Relaxed structures from a DFT study of the aqueous cleavage of the Ge-Si bond of Ge(SiH3)2F-SiH3 (a cluster model of SiGe) by HF; 3 further explicit waters

They can include metastable forms and fragments. Learned potentials proposed many of the starting structures.

The reactants' complex (2 F, 1 Ge, 16 H, 3 O and 3 Si atoms, singlet), relaxed in B3LYP-D4 in a continuum of water:
25
pbc="F F F"
F 1.417 -1.518 -3.055
Ge 0.983 -0.647 -1.47
Si 2.669 -1.462 0.031
Si -1.24 -1.48 -1.096
Si 1.15 1.654 -2.135
F -3.08 0.683 2.27
O -1.922 2.058 0.648
O -0.738 -0.741 2.817
O 0.408 0.717 0.85
H 3.544 -2.434 -0.675
H 2.029 -2.138 1.187
H 3.499 -0.335 0.527
H -2.227 -0.372 -1.15
H -1.329 -2.146 0.227
H -1.561 -2.467 -2.159
H 1.694 1.731 -3.515
H -0.191 2.291 -2.106
H 2.055 2.388 -1.215
H -2.275 1.922 -0.247
H -2.633 1.272 1.567
H -1.013 1.651 0.639
H -1.636 -0.36 2.723
H -0.827 -1.661 2.524
H 1.136 1.245 1.212
H 0.088 0.149 1.603

The products' complex (2 F, 1 Ge, 16 H, 3 O and 3 Si atoms, singlet), relaxed in B3LYP-D4 in a continuum of water:
25
pbc="F F F"
F -0.301 -0.117 -2.485
Ge -1.121 0.266 -0.906
Si -2.333 -1.705 -0.255
Si 0.18 1.963 0.198
Si -1.315 -0.068 3.475
F -2.428 1.274 -1.709
O 2.21 0.738 -3.242
O 3.195 -0.352 -0.927
O 0.782 -1.272 -0.095
H -3.781 -1.39 -0.234
H -1.882 -2.142 1.085
H -2.041 -2.745 -1.269
H 1.29 2.324 -0.714
H 0.707 1.438 1.477
H -0.694 3.136 0.44
H -2.278 -0.953 4.175
H -0.85 0.998 4.396
H -1.983 0.554 2.303
H 2.238 1.707 -3.226
H 1.278 0.511 -3.049
H 2.942 0.059 -1.791
H 3.829 -1.05 -1.152
H -0.155 -0.864 3.006
H 1.688 -0.974 -0.374
H 0.822 -1.336 0.872

An intermediate (2 F, 1 Ge, 16 H, 3 O and 3 Si atoms, singlet), relaxed in B3LYP-D4 in a continuum of water:
25
pbc="F F F"
F -0.637 2.786 2.348
Ge -0.646 1.437 1.023
Si -2.527 0.155 1.754
Si -0.932 2.78 -0.932
Si 1.528 0.508 1.401
F -0.703 -0.245 -0.655
O 1.834 -2.621 -1.48
O -0.232 -2.702 -0.086
O 1.155 -0.412 -2.414
H -3.569 0.121 0.696
H -3.124 0.741 2.984
H -2.109 -1.239 2.056
H -2.184 2.402 -1.637
H -1.008 4.224 -0.58
H 0.213 2.585 -1.858
H 1.421 -0.928 1.763
H 2.36 0.628 0.177
H 2.214 1.224 2.51
H -0.497 -1.744 -0.237
H 1.656 -1.668 -1.918
H 2.639 -2.556 -0.936
H -0.064 -2.781 0.866
H 1.005 -2.744 -0.826
H 1.799 0.297 -2.258
H 0.409 -0.248 -1.761
